Relaxed structures from a DFT study of SiHMe3 adsorbed on bare CoSi2(111), ending in a Si-Co-Si trilayer

They can include metastable forms and reference structures, such as a clean host or a free molecule. Learned potentials proposed many of the starting structures, and made any amorphous part.

A slab (C3Co27H10Si55), relaxed in r2SCAN+rVV10 with the first 27 atoms held:
95
Lattice="11.2586 0 0 -5.6293 9.7502 0 0 0 29" pbc="T T F"
Si 0 0 5
Si 3.753 0 5
Si 7.506 0 5
Si -1.876 3.25 5
Si 1.876 3.25 5
Si 5.629 3.25 5
Si -3.753 6.5 5
Si 0 6.5 5
Si 3.753 6.5 5
Co 0 2.167 5.766
Co 3.753 2.167 5.766
Co 7.506 2.167 5.766
Co -1.876 5.417 5.766
Co 1.876 5.417 5.766
Co 5.629 5.417 5.766
Co -3.753 8.667 5.766
Co 0 8.667 5.766
Co 3.753 8.667 5.766
Si 1.876 1.083 6.532
Si 5.629 1.083 6.532
Si 9.382 1.083 6.532
Si 0 4.333 6.532
Si 3.753 4.333 6.532
Si 7.506 4.333 6.532
Si -1.876 7.583 6.532
Si 1.876 7.583 6.532
Si 5.629 7.583 6.532
Si 3.76 2.166 8.034
Si 7.505 2.162 8.036
Si -1.875 5.413 8.029
Si 1.881 5.413 8.029
Si 5.63 5.412 8.036
Si 0.002 8.666 8.029
Si 0.01 2.192 8.053
Si -3.724 8.656 8.052
Si 3.731 8.65 8.052
Co 1.891 1.086 8.836
Co 5.631 1.077 8.834
Co 9.385 1.081 8.824
Co 3.753 4.331 8.834
Co 7.508 4.33 8.828
Co 5.633 7.581 8.824
Co 0.006 4.368 8.885
Co -1.839 7.563 8.883
Co 1.847 7.562 8.879
Si 0.008 0 9.604
Si -1.874 3.248 9.617
Si 1.881 3.249 9.637
Si 5.629 3.244 9.62
Si -3.749 6.497 9.615
Si 3.756 6.496 9.619
Si -1.869 9.746 9.638
Si 1.879 9.748 9.62
Si 0.006 6.497 9.716
Si 1.901 1.088 11.133
Si 5.638 1.096 11.118
Si 9.395 1.086 11.117
Si 3.779 4.319 11.118
Si 7.471 4.303 11.101
Si 5.645 7.58 11.116
Si 0.008 4.367 11.189
Si -1.837 7.56 11.186
Si 1.854 7.561 11.185
Co 0.018 0.003 11.892
Co 5.628 3.24 11.923
Co -1.873 3.251 11.902
Co 1.879 3.259 11.932
Co -3.746 6.49 11.899
Co 3.765 6.499 11.904
Co -1.861 9.734 11.934
Co 1.89 9.749 11.906
Co 0.029 6.511 12.367
Si 3.783 8.678 12.527
Si 0 2.153 12.563
Si 3.753 2.161 12.603
Si 7.511 2.163 12.583
Si -1.983 5.35 12.552
Si 1.967 5.39 12.592
Si 5.633 5.412 12.583
Si -3.762 8.664 12.563
Si 0.029 8.754 12.594
H -0.839 6.059 13.565
Si 0.489 6.736 14.842
H 2.97 7.033 15.136
H 2.152 8.603 15.085
H -0.406 4.436 15.316
H -1.912 7.345 15.296
H 1.355 4.438 15.378
C 2.065 7.569 15.421
H -0.875 8.763 15.43
C 0.465 5.022 15.619
C -0.931 7.691 15.63
H 1.998 7.573 16.515
H 0.427 5.149 16.706
H -0.869 7.547 16.713

A slab (C3Co27H10Si55), relaxed in r2SCAN+rVV10 with the first 27 atoms held:
95
Lattice="11.2586 0 0 -5.6293 9.7502 0 0 0 29" pbc="T T F"
Si 0 0 5
Si 3.753 0 5
Si 7.506 0 5
Si -1.876 3.25 5
Si 1.876 3.25 5
Si 5.629 3.25 5
Si -3.753 6.5 5
Si 0 6.5 5
Si 3.753 6.5 5
Co 0 2.167 5.766
Co 3.753 2.167 5.766
Co 7.506 2.167 5.766
Co -1.876 5.417 5.766
Co 1.876 5.417 5.766
Co 5.629 5.417 5.766
Co -3.753 8.667 5.766
Co 0 8.667 5.766
Co 3.753 8.667 5.766
Si 1.876 1.083 6.532
Si 5.629 1.083 6.532
Si 9.382 1.083 6.532
Si 0 4.333 6.532
Si 3.753 4.333 6.532
Si 7.506 4.333 6.532
Si -1.876 7.583 6.532
Si 1.876 7.583 6.532
Si 5.629 7.583 6.532
Si 3.76 2.167 8.034
Si 7.504 2.163 8.036
Si -1.875 5.413 8.029
Si 1.881 5.413 8.029
Si 5.629 5.412 8.036
Si 0.002 8.666 8.029
Si 0.01 2.192 8.053
Si 3.731 8.65 8.052
Si -3.724 8.656 8.052
Co 1.891 1.086 8.836
Co 5.631 1.077 8.833
Co 9.385 1.081 8.824
Co 3.752 4.331 8.834
Co 7.508 4.33 8.828
Co 5.633 7.58 8.825
Co 0.006 4.368 8.884
Co -1.839 7.563 8.883
Co 1.847 7.562 8.879
Si 0.008 0 9.604
Si -1.873 3.248 9.616
Si 1.881 3.25 9.637
Si 5.629 3.244 9.62
Si -3.749 6.497 9.616
Si 3.756 6.496 9.621
Si -1.87 9.746 9.637
Si 1.879 9.748 9.619
Si 0.005 6.497 9.716
Si 1.9 1.088 11.133
Si 5.638 1.097 11.117
Si 9.395 1.085 11.117
Si 3.778 4.32 11.118
Si 7.471 4.303 11.101
Si 5.645 7.579 11.117
Si 0.008 4.367 11.188
Si -1.837 7.56 11.187
Si 1.853 7.561 11.185
Co 0.018 0.003 11.892
Co 7.518 -0.001 11.904
Co 5.628 3.241 11.923
Co -1.873 3.25 11.9
Co 1.878 3.26 11.933
Co -3.745 6.49 11.901
Co 3.765 6.5 11.907
Co -1.861 9.735 11.933
Co 0.029 6.511 12.367
Si 3.782 8.679 12.527
Si -0.001 2.153 12.562
Si 3.752 2.162 12.603
Si 7.51 2.164 12.582
Si -1.982 5.348 12.552
Si 1.968 5.39 12.594
Si 5.633 5.413 12.585
Si -3.762 8.665 12.564
Si 0.028 8.753 12.592
H -0.821 6.026 13.565
Si 0.471 6.769 14.842
H 2.929 7.224 15.099
H 2.009 8.737 15.124
H -0.253 4.399 15.281
H -1.96 7.197 15.329
H 1.497 4.549 15.419
C 1.997 7.688 15.422
H -1.042 8.7 15.393
C 0.551 5.056 15.62
C -1.005 7.635 15.629
H 1.956 7.644 16.516
H 0.457 5.176 16.704
H -0.911 7.532 16.715

A slab (C3Co27H10Si55), relaxed in r2SCAN+rVV10 with the first 27 atoms held:
95
Lattice="11.2586 0 0 -5.6293 9.7502 0 0 0 29" pbc="T T F"
Si 0 0 5
Si 3.753 0 5
Si 7.506 0 5
Si -1.876 3.25 5
Si 1.876 3.25 5
Si 5.629 3.25 5
Si -3.753 6.5 5
Si 0 6.5 5
Si 3.753 6.5 5
Co 0 2.167 5.766
Co 3.753 2.167 5.766
Co 7.506 2.167 5.766
Co -1.876 5.417 5.766
Co 1.876 5.417 5.766
Co 5.629 5.417 5.766
Co -3.753 8.667 5.766
Co 0 8.667 5.766
Co 3.753 8.667 5.766
Si 1.876 1.083 6.532
Si 5.629 1.083 6.532
Si 9.382 1.083 6.532
Si 0 4.333 6.532
Si 3.753 4.333 6.532
Si 7.506 4.333 6.532
Si -1.876 7.583 6.532
Si 1.876 7.583 6.532
Si 5.629 7.583 6.532
Si 0.002 2.165 8.031
Si 3.747 2.172 8.042
Si 7.521 2.173 8.042
Si -1.874 5.4 8.042
Si 1.882 5.401 8.042
Si 5.634 5.414 8.04
Si -3.761 8.668 8.042
Si 3.769 8.669 8.042
Si 0.006 8.663 8.05
Co 1.866 1.089 8.837
Co 5.635 1.089 8.841
Co 9.399 1.088 8.838
Co 0.004 4.316 8.838
Co -1.879 7.575 8.841
Co 1.89 7.575 8.842
Co 3.759 4.331 8.853
Co 7.51 4.331 8.854
Co 5.634 7.579 8.853
Si 3.749 0.001 9.564
Si 7.517 0.001 9.577
Si -1.872 3.247 9.648
Si 1.882 3.249 9.646
Si 5.634 3.257 9.645
Si 0.005 6.489 9.576
Si 3.767 6.492 9.646
Si 7.501 6.492 9.646
Si -5.626 9.746 9.646
Si 1.864 1.09 11.128
Si 5.641 1.103 11.142
Si 9.408 1.088 11.13
Si 0.008 4.308 11.13
Si 3.763 4.328 11.147
Si 7.516 4.328 11.147
Si -1.888 7.563 11.143
Si 1.911 7.564 11.142
Si 5.638 7.577 11.147
Co 3.751 0 11.834
Co 0.006 -0.001 11.948
Co 1.88 3.243 11.947
Co 0.009 6.487 11.851
Co 1.892 9.748 11.852
Co -1.865 3.244 11.95
Co 5.638 3.247 11.953
Co -3.746 6.494 11.954
Co 3.764 6.493 11.954
Si 0.006 8.663 12.447
Si 0.005 2.163 12.617
Si 3.754 2.155 12.566
Si 7.516 2.155 12.57
Si -1.861 5.415 12.576
Si 1.874 5.414 12.568
Si 5.635 5.413 12.609
Si -3.744 8.671 12.562
Si 3.751 8.67 12.574
H -0.067 8.7 14.165
H 2.076 7.397 15.639
H 5.668 1.399 15.743
H -2.193 7.509 15.732
Si -0.024 8.682 15.727
H 7.299 0.721 15.782
H 0.68 6.321 15.764
H -2.418 9.256 15.869
C 1.103 7.263 16.117
C 6.284 0.601 16.164
C -1.8 8.417 16.194
H 1.263 7.185 17.196
H 6.31 0.729 17.25
H -1.9 8.318 17.278

A slab (C3Co27H10Si55), relaxed in r2SCAN+rVV10 with the first 27 atoms held:
95
Lattice="11.2586 0 0 -5.6293 9.7502 0 0 0 29" pbc="T T F"
Si 0 0 5
Si 3.753 0 5
Si 7.506 0 5
Si -1.876 3.25 5
Si 1.876 3.25 5
Si 5.629 3.25 5
Si -3.753 6.5 5
Si 0 6.5 5
Si 3.753 6.5 5
Co 0 2.167 5.766
Co 3.753 2.167 5.766
Co 7.506 2.167 5.766
Co -1.876 5.417 5.766
Co 1.876 5.417 5.766
Co 5.629 5.417 5.766
Co -3.753 8.667 5.766
Co 0 8.667 5.766
Co 3.753 8.667 5.766
Si 1.876 1.083 6.532
Si 5.629 1.083 6.532
Si 9.382 1.083 6.532
Si 0 4.333 6.532
Si 3.753 4.333 6.532
Si 7.506 4.333 6.532
Si -1.876 7.583 6.532
Si 1.876 7.583 6.532
Si 5.629 7.583 6.532
Si 3.757 2.168 8.036
Si 7.508 2.169 8.036
Si -1.875 5.415 8.029
Si 1.882 5.414 8.029
Si 5.633 5.41 8.034
Si 0.004 8.667 8.029
Si 0.003 2.193 8.052
Si -3.729 8.646 8.052
Si 3.736 8.646 8.053
Co 1.881 1.081 8.824
Co 5.633 1.083 8.828
Co 9.385 1.081 8.824
Co 3.755 4.334 8.834
Co 7.512 4.335 8.834
Co 5.634 7.569 8.836
Co 0.004 4.369 8.879
Co -1.841 7.561 8.883
Co 1.849 7.561 8.884
Si -1.873 3.249 9.62
Si 1.881 3.249 9.62
Si 5.634 3.253 9.62
Si -3.746 6.496 9.638
Si 3.756 6.496 9.637
Si -5.626 9.743 9.604
Si -1.872 9.748 9.615
Si 1.879 9.748 9.616
Si 0.005 6.496 9.716
Si 1.887 1.071 11.117
Si 5.638 1.127 11.101
Si 9.386 1.071 11.117
Si 3.778 4.318 11.117
Si 7.498 4.319 11.118
Si 5.637 7.56 11.133
Si 0.007 4.364 11.185
Si -1.837 7.561 11.186
Si 1.851 7.56 11.189
Co -1.869 3.239 11.906
Co 1.883 3.24 11.905
Co 5.637 3.256 11.923
Co -3.732 6.494 11.934
Co 3.746 6.493 11.932
Co -1.865 9.748 11.9
Co 1.877 9.747 11.901
Co 5.635 9.733 11.892
Co 0.004 6.469 12.367
Si 0.005 2.135 12.527
Si 3.758 2.165 12.583
Si 7.511 2.163 12.583
Si -1.938 5.348 12.594
Si 1.944 5.351 12.592
Si 5.634 5.419 12.603
Si -3.755 8.675 12.564
Si 3.764 8.674 12.562
Si 0.005 8.792 12.552
H -0.028 7.447 13.565
Si 0.032 5.957 14.842
H -0.815 3.607 15.103
H 0.956 3.635 15.12
H -1.64 7.779 15.315
H 1.639 7.838 15.292
C 0.059 4.175 15.421
H -2.402 6.194 15.421
H 2.463 6.284 15.392
C -1.484 6.746 15.634
C 1.528 6.8 15.615
H 0.046 4.233 16.516
H -1.333 6.744 16.718
H 1.389 6.796 16.701

A slab (C3Co27H10Si55), relaxed in rev-vdW-DF2 with the first 27 atoms held:
95
Lattice="11.3464 0 0 -5.6732 9.8263 0 0 0 29.2262" pbc="T T F"
Si 0 0 5.039
Si 3.782 0 5.039
Si 7.564 0 5.039
Si -1.891 3.275 5.039
Si 1.891 3.275 5.039
Si 5.673 3.275 5.039
Si -3.782 6.551 5.039
Si 0 6.551 5.039
Si 3.782 6.551 5.039
Co 0 2.184 5.811
Co 3.782 2.184 5.811
Co 7.565 2.184 5.811
Co -1.891 5.459 5.811
Co 1.891 5.459 5.811
Co 5.673 5.459 5.811
Co -3.782 8.735 5.811
Co 0 8.735 5.811
Co 3.782 8.735 5.811
Si 1.891 1.091 6.583
Si 5.673 1.091 6.583
Si 9.455 1.091 6.583
Si 0 4.367 6.583
Si 3.782 4.367 6.583
Si 7.564 4.367 6.583
Si -1.891 7.642 6.583
Si 1.891 7.642 6.583
Si 5.673 7.642 6.583
Si 0.003 2.182 8.092
Si 3.774 2.189 8.104
Si 7.579 2.189 8.104
Si -1.888 5.442 8.104
Si 1.896 5.443 8.104
Si 5.677 5.456 8.103
Si -3.791 8.737 8.103
Si 0.004 8.732 8.116
Si 3.798 8.738 8.104
Co 1.881 1.097 8.91
Co 5.678 1.1 8.91
Co 9.473 1.097 8.911
Co 0.004 4.349 8.911
Co 3.787 4.365 8.926
Co 7.569 4.364 8.926
Co -1.896 7.634 8.91
Co 1.904 7.635 8.911
Co 5.677 7.639 8.925
Si 3.78 0.001 9.66
Si 7.575 0.001 9.665
Si -1.886 3.273 9.737
Si 1.896 3.273 9.736
Si 5.678 3.283 9.732
Si 0.004 6.541 9.666
Si 3.796 6.543 9.733
Si 7.559 6.542 9.732
Si -5.669 9.823 9.736
Si 1.883 1.096 11.222
Si 5.683 1.113 11.23
Si 9.479 1.096 11.224
Si 0.008 4.344 11.224
Si 3.791 4.362 11.241
Si 7.573 4.361 11.241
Si -1.905 7.623 11.229
Si 1.923 7.624 11.23
Si 5.682 7.637 11.241
Co 0.007 6.541 11.959
Co -1.889 9.825 11.951
Co 1.903 9.825 11.957
Co -1.881 3.269 12.056
Co 1.895 3.27 12.055
Co 5.681 3.274 12.056
Co -3.778 6.544 12.055
Co 3.793 6.544 12.056
Co -5.666 9.825 12.054
Si 0.005 8.732 12.584
Si 3.785 2.171 12.708
Si 7.57 2.171 12.713
Si -1.878 5.459 12.711
Si 1.886 5.46 12.713
Si 5.678 5.456 12.747
Si -3.77 8.738 12.708
Si 3.779 8.737 12.711
Si 0.004 2.181 12.75
H -0.006 8.757 14.386
H -2.432 8.071 15.931
Si -0.04 8.737 15.946
H 4.484 1.11 16.015
H 6.252 1.315 16.029
H -1.372 6.642 15.965
H 1.731 6.997 16
H 2.438 8.629 16.061
C 5.424 0.705 16.42
C -1.507 7.659 16.363
C 1.61 8.004 16.427
H 5.402 0.819 17.515
H -1.64 7.586 17.453
H 1.697 7.924 17.522

A slab (C3Co27H10Si55), relaxed in vdW-DF2 with the first 27 atoms held:
95
Lattice="11.6053 0 0 -5.8027 10.0505 0 0 0 29.8932" pbc="T T F"
Si 0 0 5.154
Si 3.869 0 5.154
Si 7.737 0 5.154
Si -1.934 3.35 5.154
Si 1.934 3.35 5.154
Si 5.802 3.35 5.154
Si -3.869 6.7 5.154
Si 0 6.7 5.154
Si 3.869 6.7 5.154
Co 0 2.234 5.944
Co 3.869 2.234 5.944
Co 7.737 2.234 5.944
Co -1.934 5.584 5.944
Co 1.934 5.584 5.944
Co 5.802 5.584 5.944
Co -3.869 8.934 5.944
Co 0 8.934 5.944
Co 3.869 8.934 5.944
Si 1.934 1.116 6.733
Si 5.802 1.116 6.733
Si 9.671 1.116 6.733
Si 0 4.466 6.733
Si 3.869 4.466 6.733
Si 7.737 4.466 6.733
Si -1.934 7.817 6.733
Si 1.934 7.817 6.733
Si 5.802 7.817 6.733
Si 0.002 2.233 8.279
Si 3.873 2.232 8.284
Si 7.746 2.232 8.28
Si -1.928 5.576 8.279
Si 1.939 5.58 8.28
Si 5.809 5.58 8.281
Si -3.864 8.93 8.283
Si 0.006 8.929 8.284
Si 3.874 8.931 8.281
Co 1.934 1.116 9.121
Co 5.811 1.116 9.121
Co 9.677 1.114 9.126
Co 0.005 4.463 9.127
Co 3.873 4.466 9.126
Co 7.744 4.464 9.126
Co -1.929 7.808 9.121
Co 1.941 7.813 9.126
Co 5.807 7.813 9.127
Si -1.93 10.047 9.943
Si -1.929 3.347 9.974
Si 1.939 3.348 9.969
Si 5.808 3.349 9.966
Si -3.864 6.696 9.97
Si 0.006 6.696 9.969
Si 3.874 6.697 9.973
Si -5.799 10.047 9.97
Si 1.941 10.047 9.966
Si 1.941 1.111 11.497
Si 5.817 1.111 11.5
Si 9.684 1.112 11.501
Si 0.011 4.459 11.502
Si 3.88 4.462 11.501
Si 7.751 4.459 11.501
Si -1.923 7.804 11.498
Si 1.947 7.809 11.501
Si 5.814 7.81 11.503
Co -1.924 3.344 12.332
Co 1.943 3.344 12.326
Co 5.815 3.346 12.321
Co -3.858 6.691 12.327
Co 0.01 6.692 12.325
Co 3.878 6.694 12.331
Co -5.795 10.046 12.327
Co -1.926 10.043 12.288
Co 1.947 10.046 12.322
Si 3.877 2.229 13.036
Si -3.863 8.93 13.042
Si 0.006 8.934 13.036
Si 0.006 2.229 13.062
Si 7.739 2.229 13.061
Si -1.929 5.581 13.062
Si 1.941 5.581 13.059
Si 5.807 5.58 13.058
Si 3.873 8.93 13.058
H 2.233 0.812 15.759
H 5.308 0.848 15.802
H -1.958 8.192 15.775
C 2.705 1.096 16.704
H 2.752 2.188 16.736
C -1.489 8.486 16.719
H -0.499 8.022 16.756
Si 4.425 0.32 16.883
H 2.046 0.767 17.514
H -2.087 8.061 17.531
C 5.188 0.789 18.551
H 6.186 0.356 18.664
H 5.283 1.873 18.653
H 4.573 0.428 19.381

A slab (C3Co27H10Si55), relaxed in rev-vdW-DF2 with the first 27 atoms held:
95
Lattice="11.3464 0 0 -5.6732 9.8263 0 0 0 29.2262" pbc="T T F"
Si 0 0 5.039
Si 3.782 0 5.039
Si 7.564 0 5.039
Si -1.891 3.275 5.039
Si 1.891 3.275 5.039
Si 5.673 3.275 5.039
Si -3.782 6.551 5.039
Si 0 6.551 5.039
Si 3.782 6.551 5.039
Co 0 2.184 5.811
Co 3.782 2.184 5.811
Co 7.565 2.184 5.811
Co -1.891 5.459 5.811
Co 1.891 5.459 5.811
Co 5.673 5.459 5.811
Co -3.782 8.735 5.811
Co 0 8.735 5.811
Co 3.782 8.735 5.811
Si 1.891 1.091 6.583
Si 5.673 1.091 6.583
Si 9.455 1.091 6.583
Si 0 4.367 6.583
Si 3.782 4.367 6.583
Si 7.564 4.367 6.583
Si -1.891 7.642 6.583
Si 1.891 7.642 6.583
Si 5.673 7.642 6.583
Si 0.014 2.197 8.114
Si 3.789 2.18 8.093
Si 7.556 2.178 8.102
Si -1.888 5.469 8.101
Si 1.897 5.455 8.093
Si 5.675 5.455 8.095
Si -3.76 8.725 8.107
Si 0.003 8.732 8.088
Si 3.77 8.721 8.107
Co 1.909 1.085 8.919
Co 5.666 1.081 8.917
Co 9.458 1.091 8.902
Co 0.005 4.393 8.935
Co 3.788 4.363 8.903
Co 7.565 4.367 8.906
Co 1.871 7.625 8.929
Co 5.679 7.637 8.903
Co -1.863 7.643 8.955
Si -1.888 3.277 9.712
Si 1.897 3.274 9.717
Si 5.676 3.271 9.716
Si -3.775 6.55 9.72
Si 3.787 6.546 9.709
Si -5.665 9.823 9.703
Si 1.892 9.82 9.713
Si 0.005 6.551 9.807
Si -1.886 9.825 9.767
Si 1.922 1.082 11.235
Si 5.68 1.099 11.217
Si 9.454 1.087 11.216
Si 3.803 4.361 11.206
Si 7.552 4.356 11.215
Si 1.903 7.613 11.235
Si 5.676 7.63 11.214
Si 0.006 4.397 11.254
Si -1.859 7.637 11.27
Co 0.006 0.001 12.009
Co -1.885 3.275 12.02
Co 1.887 3.279 12.025
Co 5.678 3.261 12.04
Co 3.79 6.541 12.024
Co -3.765 6.551 12.03
Co 1.887 9.81 12.023
Co 3.792 0.007 12.156
Co 0.006 6.562 12.302
Si -0.005 2.173 12.694
Si 3.768 2.243 12.726
Si 7.58 2.176 12.72
Si -1.922 5.423 12.702
Si 1.936 5.434 12.71
Si 5.681 5.457 12.738
Si -3.831 8.723 12.701
Si 3.799 8.74 12.701
Si 0.043 8.758 12.705
H -1.2 9.554 13.59
Si 0.006 6.55 14.779
H -0.305 4.046 15.1
H 2.324 7.522 15.126
H -2.037 8.042 15.137
H 1.369 4.525 15.466
C 0.317 4.838 15.543
H -2.417 6.344 15.486
H 1.08 8.736 15.492
C -1.633 7.112 15.562
C 1.326 7.666 15.565
H 0.062 4.914 16.614
H -1.433 7.288 16.633
H 1.381 7.402 16.635

A slab (C3Co27H10Si55), relaxed in vdW-DF2 with the first 27 atoms held:
95
Lattice="11.6053 0 0 -5.8027 10.0505 0 0 0 29.8932" pbc="T T F"
Si 0 0 5.154
Si 3.869 0 5.154
Si 7.737 0 5.154
Si -1.934 3.35 5.154
Si 1.934 3.35 5.154
Si 5.802 3.35 5.154
Si -3.869 6.7 5.154
Si 0 6.7 5.154
Si 3.869 6.7 5.154
Co 0 2.234 5.944
Co 3.869 2.234 5.944
Co 7.737 2.234 5.944
Co -1.934 5.584 5.944
Co 1.934 5.584 5.944
Co 5.802 5.584 5.944
Co -3.869 8.934 5.944
Co 0 8.934 5.944
Co 3.869 8.934 5.944
Si 1.934 1.116 6.733
Si 5.802 1.116 6.733
Si 9.671 1.116 6.733
Si 0 4.466 6.733
Si 3.869 4.466 6.733
Si 7.737 4.466 6.733
Si -1.934 7.817 6.733
Si 1.934 7.817 6.733
Si 5.802 7.817 6.733
Si 3.875 2.227 8.271
Si 7.728 2.225 8.281
Si 0.012 2.252 8.296
Si -1.933 5.595 8.279
Si 1.944 5.573 8.268
Si 5.805 5.578 8.273
Si -3.839 8.921 8.289
Si 0.007 8.932 8.263
Si 3.854 8.915 8.289
Co 1.949 1.11 9.124
Co 5.794 1.103 9.125
Co 9.674 1.113 9.107
Co 3.876 4.458 9.107
Co 7.737 4.466 9.112
Co 1.912 7.792 9.14
Co 5.812 7.812 9.108
Co 0.002 4.498 9.151
Co -1.898 7.818 9.179
Si 5.808 3.343 9.95
Si 9.671 3.346 9.945
Si 3.879 6.693 9.936
Si -5.796 10.047 9.941
Si 1.938 10.043 9.946
Si 3.867 0.004 10.013
Si 1.94 3.346 9.951
Si -3.864 6.699 9.953
Si 0.007 6.699 10.063
Si 1.971 1.104 11.501
Si 5.812 1.119 11.477
Si 9.665 1.104 11.484
Si 3.895 4.45 11.466
Si 0.004 4.513 11.534
Si 7.72 4.452 11.478
Si 1.951 7.769 11.502
Si 5.812 7.801 11.481
Si -1.879 7.811 11.556
Co 0.007 0 12.292
Co -1.927 3.347 12.297
Co 5.809 3.325 12.317
Co 1.924 3.357 12.303
Co -3.837 6.701 12.308
Co 3.881 6.681 12.294
Co 1.923 10.018 12.3
Co 3.873 0.017 12.447
Co 0.011 6.714 12.702
Si -0.012 2.217 13.011
Si 7.758 2.217 13.033
Si 3.842 2.312 13.047
Si -1.969 5.537 13.019
Si 1.991 5.551 13.026
Si -3.931 8.921 13.023
Si 3.891 8.938 13.015
Si 0.041 8.965 13.035
Si 5.818 5.581 13.05
H -1.165 9.746 13.883
Si 0.006 6.696 15.253
H -0.568 4.24 15.617
H 2.413 7.429 15.643
H -1.85 8.401 15.685
H 1.164 4.508 15.829
H -2.459 6.753 15.851
H 1.309 8.784 15.886
C 0.176 4.942 15.999
C -1.595 7.397 16.031
C 1.431 7.708 16.031
H 0.03 5.032 17.082
H -1.435 7.449 17.114
H 1.428 7.512 17.109
